Relaxed structures from a DFT study of these cases:
- an O vacancy with added H near the interface of orthorhombic Hf0.5Zr0.5O2(100) on amorphous SiO2
- an O vacancy near the interface of orthorhombic Hf0.5Zr0.5O2(100) on amorphous SiO2

They can include metastable forms and reference structures, such as a clean host or a free molecule. Learned potentials proposed many of the starting structures, and made any amorphous part.

A periodic cell (HHf25O173Si37Zr25, charge +3), relaxed in r2SCAN:
261
Lattice="11.3069 0 0 0.0483 11.343 0 0 0 25.8547" pbc="T T T"
O 9.708 7.972 0.007
O 11.201 10.266 0.046
O 2.873 5.988 0.11
O 6.731 1.075 0.166
O 4.934 7.665 0.249
O 9.303 1.897 0.305
O 0.361 6.779 0.321
O 7.268 8.836 0.255
O 2.473 10.936 0.334
O 4.872 4.142 0.396
Zr 2.392 1.838 0.997
Zr 9.106 4.108 0.972
Hf 1.101 4.987 1.028
Hf 3.604 9.365 1.149
Zr 11.311 8.609 1.206
Zr 4.652 5.861 1.308
Zr 6.842 10.701 1.266
Hf 10.459 0.608 1.437
Hf 5.903 2.781 1.353
Hf 8.228 7.394 1.405
O 8.8 10.734 1.739
O 4.24 1.598 1.782
O 10.922 3.687 1.845
O 6.603 6.19 1.853
O 1.891 8.452 1.862
O 7.676 3.319 2.44
O 5.327 10.083 2.415
O 0.935 1.078 2.468
O 2.018 3.391 2.463
O 3.143 5.576 2.605
O 8.894 5.605 2.592
O 9.911 7.926 2.557
O 6.475 1.029 2.745
O 4.172 7.902 2.688
O 11.041 10.229 2.693
O 0.686 6.138 2.929
O 5.272 4.06 2.989
O 7.487 8.662 2.977
O 3.015 10.705 2.99
O 9.784 1.613 3.115
Zr 4.614 0.516 3.64
Zr 0.243 2.844 3.648
Zr 2.429 7.324 3.642
Zr 7.062 5.112 3.663
Zr 9.268 9.697 3.728
Hf 7.947 1.813 4.029
Hf 3.425 4.078 4.01
Hf 10.294 6.308 4.027
Hf 5.664 8.584 3.989
Hf 1.26 10.879 3.992
O 3.496 1.987 4.457
O 10.334 4.245 4.527
O 5.824 6.529 4.473
O 1.25 8.793 4.491
O 8.08 11.098 4.529
O 0.511 1.274 5.045
O 7.293 3.555 5.069
O 2.762 5.805 5.102
O 9.568 8.093 5.064
O 5.064 10.337 5.051
O 1.678 3.55 5.242
O 8.471 5.829 5.233
O 6.166 1.297 5.333
O 3.941 8.078 5.286
O 10.72 10.382 5.277
O 4.681 4.246 5.713
O 0.198 6.529 5.713
O 6.959 8.812 5.697
O 2.491 11.079 5.709
O 9.17 2.015 5.764
Zr 2.316 1.8 6.301
Zr 9.107 4.082 6.315
Zr 4.58 6.336 6.294
Zr 0.069 8.631 6.282
Zr 6.848 10.899 6.301
Hf 10.371 0.634 6.621
Hf 8.123 7.422 6.603
Hf 3.657 9.678 6.637
Hf 5.857 2.883 6.673
Hf 1.362 5.129 6.655
O 6.436 6.228 7.115
O 1.92 8.579 7.149
O 4.14 1.74 7.216
O 10.95 3.98 7.183
O 8.68 10.837 7.175
O 0.832 1.126 7.615
O 7.624 3.439 7.733
O 3.137 5.66 7.683
O 9.887 7.958 7.656
O 5.416 10.236 7.716
O 11.033 10.214 7.842
O 8.792 5.691 7.865
O 4.274 7.985 7.893
O 6.53 1.162 7.983
O 1.992 3.393 7.951
O 0.751 6.28 8.338
O 9.77 1.761 8.435
O 5.241 3.971 8.426
O 7.507 8.558 8.353
O 3.07 10.826 8.387
Zr 6.946 5.233 8.926
Zr 2.496 7.42 8.884
Zr 9.196 9.752 8.882
Zr 4.754 0.641 8.992
Zr 0.18 2.897 8.971
Hf 1.222 10.844 9.139
Hf 10.224 6.434 9.197
Hf 5.694 8.716 9.317
Hf 7.932 1.943 9.351
Hf 3.43 4.029 9.355
O 5.697 6.641 9.692
O 1.226 8.781 9.7
O 10.363 4.404 9.875
O 3.531 1.959 10.015
O 8.259 11.281 9.971
O 0.62 1.216 10.136
O 2.736 5.81 10.248
O 9.637 8.174 10.26
O 7.308 3.716 10.42
O 8.429 5.997 10.417
O 10.691 10.402 10.361
O 5.059 10.457 10.381
O 6.192 1.459 10.633
O 1.613 3.526 10.645
O 3.844 8.209 10.585
O 0.112 6.644 11.034
O 7.029 8.978 10.955
O 9.169 2.222 11.147
O 4.674 4.308 11.057
O 2.204 10.817 11.12
Zr 0.092 8.752 11.423
Zr 2.174 1.551 11.54
Zr 9.034 4.296 11.529
Zr 4.468 6.397 11.456
Hf 10.028 0.457 11.682
Zr 6.803 10.994 11.703
Hf 1.219 5.244 11.843
Hf 8.239 7.569 11.847
Hf 5.915 3.053 12.117
O 6.396 6.401 12.163
H 1.925 8.356 12.204
Hf 3.545 9.651 12.199
O 10.867 3.998 12.536
O 0.272 1.484 12.646
O 8.519 11.129 12.618
O 2.968 5.878 12.81
O 3.514 0.836 12.923
O 9.89 8.213 12.869
O 11.026 10.319 12.928
O 8.783 5.834 13.013
O 6.121 1.276 13.149
O 7.446 3.839 13.236
O 4.624 7.785 13.154
O 5.267 10.369 13.164
O 1.892 3.258 13.281
Si 0.27 2.878 13.451
O 7.293 8.321 13.539
O 4.502 3.362 13.551
Si 6.103 7.268 13.58
Si 4.85 0.503 13.819
O 0.789 5.887 13.767
Si 10.354 9.288 14.023
O 2.658 9.759 13.982
Si 7.813 5.178 14.172
Si 2.273 6.114 14.333
Si 3.157 3.475 14.403
O 6.483 6.056 14.624
O 0.341 8.66 14.745
O 11.009 2.7 14.896
Si 1.898 8.906 15.122
O 9.248 9.623 15.14
O 2.894 4.871 15.157
O 2.574 7.434 15.18
O 4.768 0.669 15.43
O 2.852 2.313 15.481
O 8.693 4.989 15.499
O 0.359 0.297 15.953
Si 11.041 1.758 16.216
Si 4.097 1.825 16.398
O 9.544 7.358 16.425
O 5.035 3.159 16.534
O 9.494 1.551 16.624
Si 9.264 8.948 16.641
O 1.856 9.596 16.591
Si 9.425 5.775 16.732
O 10.814 5.005 17.042
Si 0.612 10.502 17.116
O 0.539 2.612 17.324
O 7.481 3.083 17.31
O 7.851 9.165 17.445
O 10.541 9.654 17.372
Si 6.025 3.596 17.75
O 3.666 1.391 17.898
Si 8.676 2.176 17.87
Si 11.084 3.805 18.119
O 6.092 5.175 18.133
O 8.64 5.598 18.115
O 0.969 11.299 18.477
O 8.036 0.966 18.714
O 9.722 3.111 18.698
Si 7.122 8.939 18.912
Si 7.33 5.822 19
O 5.539 2.773 19.053
O 5.508 9.116 19.192
O 0.69 4.325 19.316
O 7.313 7.393 19.301
Si 4.242 1.862 19.363
O 1.281 6.92 19.657
O 7.868 9.957 19.925
Si 0.364 10.962 19.942
Si 8.49 0.079 19.982
O 10.127 11.326 19.998
O 0.552 9.382 20.087
O 4.702 0.553 20.167
Si 1.172 5.45 20.333
O 3.274 2.674 20.401
O 7.46 5.061 20.412
O 3.103 8.74 20.389
Si 1.567 8.245 20.55
Si 4.71 8.822 20.595
O 2.643 5.137 20.902
O 1.051 0.434 21.119
O 5.082 4.351 21.243
O 8.059 0.864 21.304
O 5.22 7.462 21.331
Si 3.557 3.931 21.417
O 0.178 5.527 21.62
Si 4.71 0.177 21.743
Si 6.596 4.608 21.694
O 5.057 9.944 21.721
O 1.109 7.935 22.086
O 7.252 3.256 22.263
O 3.299 0.461 22.443
Si 7.281 1.659 22.432
Si 1.712 0.638 22.556
O 5.79 1.053 22.563
O 6.522 5.774 22.829
Si 0.456 6.616 22.784
Si 5.498 7.029 22.864
O 3.314 3.718 23.022
O 1.383 2.098 23.196
O 4.104 6.689 23.62
O 10.416 6.765 23.667
O 1.238 10.899 23.666
O 8.121 1.41 23.803
O 1.61 6.177 23.822
O 6.175 8.218 23.757
Si 2.479 2.882 24.119
Si 2.828 6.908 24.596
O 3.359 1.832 24.996
Si 10.21 6.435 25.243
O 2.638 8.415 25.192
Si 1.138 11.098 25.247
Si 7.93 1.915 25.289
Si 5.878 8.674 25.256
O 1.839 3.592 25.502
O 10.711 4.8 25.552
O 7.429 3.414 25.664
O 5.204 10.102 25.653
O 0.6 1.224 25.787
O 8.67 5.889 25.82

A periodic cell (HHf25O173Si37Zr25, charge +3), relaxed in r2SCAN:
261
Lattice="11.3069 0 0 0.0483 11.343 0 0 0 25.8547" pbc="T T T"
O 11.182 10.249 -0.001
O 6.723 1.03 0.155
O 2.838 5.968 0.183
O 4.921 7.624 0.23
O 9.292 1.855 0.3
O 0.294 6.73 0.324
O 7.24 8.802 0.251
O 2.428 10.881 0.337
O 4.844 4.058 0.415
Zr 2.428 1.803 0.897
Zr 9.094 4.085 0.922
Hf 1.059 4.907 0.862
Hf 3.531 9.254 1.008
Zr 11.277 8.582 1.149
Zr 4.635 5.8 1.266
Zr 6.823 10.656 1.254
Hf 10.471 0.574 1.408
Hf 5.915 2.733 1.351
Hf 8.219 7.372 1.387
O 8.797 10.698 1.74
O 4.248 1.548 1.766
O 10.902 3.668 1.821
O 6.58 6.163 1.859
O 1.837 8.424 1.88
O 7.692 3.296 2.43
O 2.034 3.398 2.412
O 5.321 10.079 2.419
O 0.934 1.068 2.454
O 9.908 7.904 2.543
O 8.891 5.584 2.583
O 6.498 0.999 2.748
O 3.261 5.58 2.697
O 4.147 7.925 2.663
O 11.04 10.206 2.694
O 5.297 3.967 3.025
O 0.716 6.102 2.954
O 7.478 8.65 2.977
O 9.796 1.585 3.113
O 3.001 10.713 3.061
Zr 4.596 0.49 3.599
Zr 0.272 2.825 3.579
Zr 7.052 5.089 3.627
Zr 2.404 7.31 3.585
Zr 9.261 9.674 3.695
Hf 5.631 8.584 3.949
Hf 7.964 1.79 4
Hf 3.429 4.051 3.998
Hf 10.31 6.279 3.982
Hf 1.251 10.864 3.983
O 3.483 1.958 4.478
O 10.338 4.212 4.521
O 5.82 6.521 4.48
O 1.251 8.776 4.534
O 8.104 11.081 4.553
O 9.577 8.07 5.041
O 0.509 1.267 5.063
O 7.313 3.529 5.066
O 2.756 5.799 5.138
O 5.058 10.331 5.063
O 1.673 3.543 5.232
O 8.463 5.809 5.213
O 6.18 1.279 5.338
O 3.937 8.079 5.297
O 10.712 10.361 5.334
O 4.688 4.237 5.723
O 0.174 6.502 5.74
O 6.962 8.809 5.689
O 9.179 1.985 5.79
O 2.454 11.063 5.763
Zr 4.581 6.329 6.247
Zr 2.295 1.786 6.27
Zr 9.135 4.062 6.26
Zr 0.075 8.602 6.267
Zr 6.864 10.876 6.27
Hf 8.136 7.411 6.541
Hf 10.374 0.61 6.641
Hf 5.88 2.868 6.625
Hf 1.388 5.122 6.63
Hf 3.642 9.674 6.62
O 6.431 6.235 7.123
O 4.145 1.723 7.204
O 10.965 3.986 7.206
O 1.901 8.58 7.213
O 8.679 10.828 7.235
O 9.876 7.946 7.63
O 0.832 1.12 7.677
O 7.627 3.439 7.72
O 3.163 5.656 7.72
O 5.4 10.244 7.72
O 8.798 5.67 7.823
O 2.021 3.392 7.937
O 4.271 7.991 7.913
O 6.548 1.154 7.984
O 11.011 10.21 7.986
O 7.51 8.556 8.327
O 5.262 3.956 8.431
O 0.787 6.283 8.363
O 3.045 10.812 8.442
O 9.774 1.788 8.471
Zr 4.715 0.673 8.92
Zr 0.211 2.879 8.941
Zr 6.942 5.224 8.868
Zr 2.507 7.435 8.886
Zr 9.177 9.728 8.924
Hf 10.237 6.38 9.106
Hf 1.213 10.826 9.241
Hf 7.933 1.974 9.305
Hf 3.447 4.084 9.314
Hf 5.705 8.724 9.263
O 5.722 6.668 9.712
O 10.356 4.354 9.87
O 1.294 8.779 9.86
O 8.29 0 10.039
O 3.519 1.991 9.976
O 9.712 8.099 10.178
O 0.519 1.203 10.25
O 2.765 5.841 10.285
O 7.356 3.716 10.418
O 8.439 5.961 10.353
O 5.079 10.47 10.398
O 6.147 1.516 10.557
O 1.637 3.535 10.625
O 10.734 10.317 10.65
O 3.844 8.242 10.677
O 7.13 9.057 10.838
O 4.716 4.37 11.058
O 0.114 6.583 11.084
O 2.297 10.91 11.178
O 9.105 2.183 11.312
Zr 2.247 1.605 11.535
Zr 9.086 4.305 11.523
Zr 4.524 6.46 11.48
Zr 6.745 11.103 11.523
Hf 8.281 7.567 11.62
Zr 0.177 8.577 11.56
Hf 10.117 0.526 11.753
Hf 1.306 5.217 11.849
Hf 5.963 3.134 12.101
O 6.486 6.604 12.163
Hf 3.651 9.756 12.251
O 10.922 3.978 12.509
O 8.452 10.879 12.675
O 0.367 1.475 12.754
O 3.022 5.955 12.819
O 9.759 8.504 12.75
O 3.674 0.987 12.869
O 8.891 5.953 12.948
O 1.616 8.751 13.008
O 6.266 1.36 13.096
O 5.415 10.487 13.093
O 7.454 4.02 13.202
O 4.742 7.936 13.186
O 1.959 3.322 13.274
O 7.469 8.579 13.441
Si 0.341 2.922 13.479
O 10.58 10.627 13.523
O 4.585 3.462 13.574
Si 6.254 7.507 13.559
Si 9.022 9.676 13.664
Si 4.98 0.603 13.798
O 0.827 5.876 13.77
Si 7.913 5.333 14.129
O 3.218 10.071 14.233
Si 2.302 6.147 14.329
H 11.011 11.021 14.309
Si 3.231 3.534 14.415
O 6.686 6.338 14.617
Si 2.112 8.996 14.633
O 11.051 2.829 14.92
O 2.608 7.519 15.079
O 2.937 4.925 15.17
O 8.842 9.693 15.242
O 4.934 0.82 15.399
O 2.902 2.335 15.446
O 8.758 5.019 15.451
O 0.177 0.386 15.872
O 1.157 9.439 15.856
Si 10.957 1.873 16.226
O 9.534 7.387 16.331
Si 4.154 1.89 16.389
O 9.399 1.712 16.576
O 4.985 3.288 16.568
Si 9.062 8.91 16.649
Si 9.411 5.814 16.729
Si 0.382 10.435 16.882
O 10.785 5.043 17.109
O 7.433 3.21 17.315
O 10.299 9.72 17.313
O 0.477 2.617 17.382
O 7.683 8.992 17.498
Si 5.978 3.696 17.795
O 3.716 1.38 17.856
Si 8.6 2.272 17.875
O 8.561 5.715 18.071
Si 11.04 3.833 18.182
O 6.04 5.26 18.225
O 1.012 11.012 18.261
O 7.981 1.028 18.681
O 9.654 3.171 18.727
O 5.545 2.778 19.045
Si 7.059 8.892 19.019
Si 7.322 5.856 19.077
O 5.446 9.027 19.247
Si 4.273 1.829 19.343
O 0.67 4.287 19.374
O 7.334 7.393 19.533
O 10.109 0.014 19.749
O 1.262 6.862 19.691
Si 0.373 10.867 19.783
Si 8.516 0.114 19.909
O 7.839 10.014 19.884
O 4.754 0.509 20.111
O 0.44 9.294 20.05
O 3.286 2.626 20.367
O 7.498 4.979 20.413
Si 1.179 5.404 20.393
O 3.016 8.746 20.396
Si 1.493 8.207 20.568
Si 4.62 8.753 20.641
O 2.662 5.081 20.909
O 1.073 0.329 20.973
O 5.103 4.291 21.216
O 8.19 0.879 21.275
Si 3.579 3.869 21.409
O 5.078 7.383 21.375
Si 4.72 0.13 21.694
Si 6.608 4.553 21.698
O 0.195 5.475 21.679
O 5.022 9.891 21.722
O 1.053 7.912 22.104
O 3.292 0.446 22.332
O 7.261 3.204 22.275
Si 1.699 0.598 22.444
Si 7.329 1.605 22.405
O 5.847 0.968 22.488
O 6.506 5.73 22.814
Si 0.434 6.591 22.831
Si 5.439 6.949 22.895
O 3.354 3.628 23.002
O 1.367 2.072 23.051
O 1.233 10.897 23.603
O 4.091 6.58 23.703
O 10.375 6.747 23.672
O 6.144 8.162 23.74
O 8.129 1.341 23.795
O 1.583 6.167 23.877
Si 2.461 2.788 24.055
Si 2.808 6.883 24.665
O 3.264 1.682 24.915
O 2.636 8.42 25.157
Si 5.864 8.638 25.235
Si 1.132 11.076 25.194
Si 7.925 1.863 25.276
Si 10.155 6.414 25.25
O 1.833 3.537 25.418
O 10.647 4.751 25.482
O 7.421 3.365 25.638
O 5.194 10.066 25.628
O 0.583 1.194 25.758
O 8.614 5.873 25.818
O 9.657 7.966 25.843

A periodic cell (HHf25O173Si37Zr25, charge +3), relaxed in r2SCAN:
261
Lattice="11.3069 0 0 0.0483 11.343 0 0 0 25.8547" pbc="T T T"
O 11.175 10.29 0.016
O 6.717 1.075 0.155
O 2.857 6.011 0.16
O 4.929 7.655 0.214
O 9.289 1.895 0.306
O 0.311 6.774 0.319
O 7.244 8.84 0.257
O 4.844 4.097 0.417
O 2.433 10.915 0.364
Zr 2.428 1.843 0.921
Zr 9.101 4.127 0.925
Hf 1.071 4.959 0.877
Hf 3.532 9.271 0.992
Zr 11.277 8.617 1.156
Zr 4.632 5.84 1.264
Zr 6.813 10.698 1.251
Hf 10.465 0.612 1.415
Hf 5.912 2.774 1.355
Hf 8.22 7.404 1.384
O 8.786 10.733 1.745
O 4.246 1.592 1.79
O 10.908 3.705 1.824
O 6.58 6.193 1.855
O 1.843 8.457 1.88
O 7.687 3.335 2.437
O 2.031 3.424 2.439
O 5.326 10.112 2.429
O 0.927 1.101 2.462
O 9.903 7.939 2.547
O 8.888 5.617 2.585
O 6.494 1.038 2.742
O 3.236 5.606 2.679
O 4.153 7.948 2.657
O 11.04 10.239 2.682
O 5.288 4.01 3.03
O 0.706 6.14 2.952
O 7.473 8.66 2.991
O 9.786 1.619 3.119
O 3.005 10.75 3.08
Zr 4.598 0.525 3.605
Zr 0.264 2.862 3.585
Zr 7.043 5.123 3.628
Zr 2.407 7.338 3.583
Zr 9.25 9.713 3.688
Hf 7.949 1.829 3.997
Hf 3.42 4.086 4.002
Hf 10.299 6.313 3.983
Hf 5.629 8.609 3.954
Hf 1.247 10.896 3.974
O 3.484 1.988 4.495
O 10.329 4.249 4.526
O 5.805 6.545 4.484
O 1.243 8.803 4.525
O 8.072 11.112 4.543
O 0.509 1.296 5.047
O 7.296 3.568 5.075
O 2.743 5.827 5.131
O 9.562 8.103 5.051
O 5.047 10.357 5.076
O 1.668 3.568 5.245
O 8.452 5.846 5.223
O 6.152 1.318 5.332
O 3.932 8.105 5.302
O 10.688 10.396 5.267
O 4.672 4.261 5.735
O 0.159 6.526 5.738
O 6.943 8.832 5.71
O 9.16 2.03 5.78
O 2.444 11.081 5.787
Zr 0.062 8.635 6.236
Zr 2.313 1.811 6.275
Zr 9.114 4.099 6.264
Zr 4.57 6.35 6.258
Zr 6.828 10.914 6.261
Hf 10.375 0.649 6.569
Hf 5.867 2.897 6.646
Hf 1.357 5.143 6.63
Hf 8.114 7.434 6.555
Hf 3.643 9.686 6.635
O 6.424 6.256 7.13
O 10.945 3.979 7.205
O 1.897 8.603 7.196
O 8.666 10.867 7.176
O 4.133 1.754 7.258
O 0.814 1.137 7.624
O 7.629 3.456 7.736
O 3.132 5.668 7.703
O 9.855 7.982 7.656
O 11.028 10.216 7.812
O 5.399 10.262 7.753
O 8.79 5.7 7.851
O 4.254 8.009 7.932
O 6.535 1.177 7.972
O 1.991 3.396 7.964
O 5.254 3.995 8.434
O 0.74 6.302 8.352
O 7.485 8.583 8.376
O 9.788 1.746 8.475
O 3.061 10.832 8.494
Zr 9.166 9.78 8.818
Zr 0.178 2.898 8.949
Zr 6.94 5.26 8.896
Zr 2.473 7.435 8.876
Zr 4.76 0.662 8.975
Hf 1.175 10.852 9.085
Hf 10.2 6.434 9.155
Hf 7.928 1.97 9.309
Hf 3.433 4.082 9.306
Hf 5.687 8.739 9.315
O 5.691 6.677 9.717
O 1.246 8.807 9.778
O 10.391 4.428 9.889
O 8.234 11.287 9.979
O 3.566 1.98 10.059
O 0.746 1.218 10.158
O 2.734 5.828 10.249
O 9.606 8.196 10.252
O 10.667 10.445 10.319
O 7.315 3.735 10.412
O 8.425 6.011 10.407
O 5.019 10.492 10.474
O 6.205 1.485 10.602
O 1.638 3.551 10.662
O 3.807 8.227 10.68
O 6.976 8.999 11.001
O 9.167 2.229 11.139
O 4.665 4.333 11.052
O 0.122 6.682 11.06
Zr 11.258 8.74 11.346
O 2.1 10.731 11.358
Zr 2.24 1.688 11.547
Zr 9.037 4.312 11.518
Zr 4.47 6.393 11.457
Hf 10.03 0.494 11.665
Zr 6.868 11.044 11.677
Hf 1.195 5.246 11.842
Hf 8.178 7.563 11.855
Hf 5.945 3.076 12.057
O 6.381 6.361 12.192
H 1.526 10.697 12.157
Hf 3.848 9.636 12.253
O 10.869 3.968 12.517
O 8.574 11.124 12.634
O 0.29 1.467 12.651
O 2.912 5.98 12.793
O 9.827 8.236 12.842
O 3.579 0.714 12.899
O 11.069 10.281 12.889
O 8.787 5.822 13.005
O 6.18 1.309 13.103
O 7.466 3.822 13.22
O 4.671 7.806 13.19
O 1.9 3.224 13.273
O 5.423 10.382 13.283
Si 0.261 2.865 13.457
O 4.478 3.281 13.483
Si 6.127 7.218 13.63
O 7.322 8.248 13.588
O 2.495 9.473 13.68
Si 4.936 0.551 13.828
O 0.775 5.786 13.796
Si 10.327 9.279 14.002
Si 7.836 5.145 14.177
Si 2.251 6.072 14.344
Si 3.177 3.435 14.392
O 6.479 5.979 14.643
O 0.28 8.562 14.697
O 11.003 2.71 14.9
Si 1.84 8.826 15.024
O 2.959 4.847 15.112
O 9.252 9.646 15.131
O 2.534 7.379 15.214
O 4.84 0.73 15.428
O 2.862 2.282 15.47
O 8.733 4.968 15.486
O 0.335 0.318 15.935
Si 11.013 1.77 16.231
Si 4.119 1.851 16.41
O 9.534 7.353 16.388
O 1.883 9.653 16.409
O 5.009 3.216 16.529
O 9.466 1.563 16.621
Si 9.278 8.943 16.632
Si 9.436 5.775 16.731
O 10.83 5.016 17.054
Si 0.645 10.498 17.061
O 0.518 2.612 17.338
O 7.461 3.108 17.274
O 10.6 9.614 17.317
O 7.881 9.174 17.451
Si 6.018 3.64 17.744
O 3.688 1.391 17.89
Si 8.643 2.2 17.866
Si 11.071 3.813 18.139
O 6.098 5.213 18.138
O 8.637 5.598 18.099
O 1.047 11.225 18.442
O 7.99 1.006 18.718
O 9.694 3.13 18.69
Si 7.138 8.942 18.922
O 5.546 2.792 19.03
Si 7.348 5.839 19.013
O 5.517 9.079 19.181
O 0.669 4.313 19.345
O 7.368 7.407 19.323
Si 4.27 1.859 19.361
O 1.278 6.895 19.675
O 10.142 11.334 19.841
O 7.861 9.988 19.918
Si 0.376 10.935 19.901
Si 8.506 0.101 19.956
O 4.76 0.546 20.133
O 0.528 9.356 20.092
O 3.292 2.655 20.392
O 7.475 5.058 20.411
Si 1.165 5.433 20.368
O 3.093 8.733 20.357
Si 1.561 8.23 20.559
Si 4.701 8.789 20.582
O 2.634 5.101 20.923
O 1.02 0.419 21.091
O 5.089 4.351 21.197
O 8.149 0.871 21.308
O 5.186 7.428 21.329
Si 3.575 3.909 21.42
Si 4.726 0.152 21.709
Si 6.595 4.6 21.685
O 0.176 5.522 21.653
O 5.062 9.918 21.691
O 1.128 7.92 22.099
O 7.244 3.238 22.239
O 3.299 0.44 22.361
Si 7.306 1.643 22.415
Si 1.717 0.643 22.519
O 5.826 1.006 22.526
O 6.5 5.753 22.828
Si 0.455 6.618 22.814
Si 5.464 7.002 22.868
O 3.387 3.675 23.023
O 1.405 2.118 23.122
O 4.085 6.668 23.645
O 1.248 10.923 23.65
O 10.401 6.793 23.669
O 6.169 8.202 23.735
O 8.125 1.406 23.799
O 1.59 6.175 23.872
Si 2.51 2.842 24.095
Si 2.814 6.922 24.637
O 3.308 1.734 24.956
O 2.635 8.455 25.149
Si 10.172 6.454 25.245
Si 5.876 8.672 25.228
Si 1.134 11.111 25.231
Si 7.921 1.911 25.282
O 1.861 3.579 25.456
O 10.662 4.793 25.492
O 5.199 10.098 25.626
O 7.42 3.412 25.651
O 0.589 1.233 25.779
O 8.627 5.909 25.814
O 9.665 8.001 25.845
